Relaxed structures: Si0.8125Ge0.1875/Si0.5Ge0.40625Sn0.09375 on Ge(001)

Each layer is strained to the substrate's lattice, and an alloy is one quasirandom cell.

A superlattice of the two layers (Ge31Si61Sn4), relaxed in r2SCAN:
96
Lattice="7.9903 0 0 0 7.9903 0 0 0 32.7508" pbc="T T T"
Si 3.999 4 0.626
Si 0.035 7.987 0.644
Si 3.956 7.987 0.625
Si 7.981 4 0.682
Ge 5.985 7.966 1.948
Si 2.002 0 1.992
Ge 2.009 3.996 2.011
Si 5.978 4.021 1.957
Si 2.004 1.97 3.344
Ge 5.984 2.023 3.327
Si 2.004 6.021 3.341
Si 5.984 5.97 3.315
Si 7.982 5.993 4.631
Si 0.022 1.997 4.661
Si 3.972 1.995 4.681
Si 4.002 5.995 4.651
Si 0.003 4.003 5.96
Si 3.994 4.003 5.98
Si 4.002 7.983 5.978
Si 7.985 7.983 5.958
Si 6 0 7.288
Si 1.991 4.025 7.276
Si 6.003 3.996 7.294
Si 1.992 7.961 7.27
Ge 1.975 1.998 8.608
Si 6.019 1.989 8.607
Si 1.976 5.993 8.605
Si 6.018 6.002 8.605
Si 0.003 6.002 9.936
Ge 4.028 1.995 9.987
Si 7.965 1.989 9.965
Ge 3.996 5.996 9.958
Si 7.963 4.004 11.237
Si 4.026 4.004 11.327
Si 0.026 7.983 11.283
Si 3.976 7.982 11.339
Ge 1.964 3.996 12.606
Si 6.031 4.026 12.614
Ge 6.01 7.957 12.65
Si 1.987 -0.001 12.656
Si 1.977 1.997 13.977
Ge 6.027 2.039 13.996
Si 6.027 5.95 14.002
Si 1.979 5.993 13.976
Si 3.992 5.888 15.24
Si 3.966 2.1 15.26
Si 0.044 2.019 15.372
Si 0.02 5.968 15.352
Si 3.998 3.999 16.634
Si 0.012 3.998 16.692
Ge 0.04 7.985 16.733
Sn 3.969 7.984 16.712
Si 5.977 3.994 17.952
Ge 2.031 4.001 18.063
Ge 6.082 0 18.194
Si 1.916 7.985 18.229
Ge 5.992 2.106 19.447
Ge 5.992 5.883 19.447
Si 2.003 2.016 19.476
Si 2.003 5.974 19.486
Ge 0.025 2.156 20.82
Ge 0.023 5.833 20.824
Ge 3.98 2.048 20.883
Ge 3.982 5.941 20.886
Sn 7.897 0 22.238
Ge 4.089 0 22.257
Si 0.044 3.994 22.321
Si 3.951 3.994 22.324
Ge 6.003 3.994 23.631
Si 1.982 3.995 23.696
Si 5.904 0 23.789
Sn 2.08 0 23.866
Ge 5.981 2.021 25.113
Ge 5.981 5.969 25.113
Si 1.992 2.177 25.196
Si 1.992 5.813 25.196
Si 0.006 2.056 26.505
Si 3.977 2.167 26.468
Si 3.976 5.824 26.47
Si 0.007 5.935 26.506
Ge 0.049 0.001 27.833
Sn 3.936 0.001 27.835
Si 4.034 3.994 27.925
Si 7.944 3.995 27.882
Ge 1.98 3.993 29.244
Si 6.003 3.995 29.249
Ge 6.078 0.001 29.278
Si 1.897 0.003 29.365
Si 1.967 2.001 30.643
Ge 6.015 2.027 30.645
Si 1.967 5.991 30.632
Ge 6.015 5.964 30.644
Ge 3.961 1.998 32.013
Ge 3.955 5.994 32.004
Ge 0.028 2.021 32.066
Ge 0.033 5.971 32.057
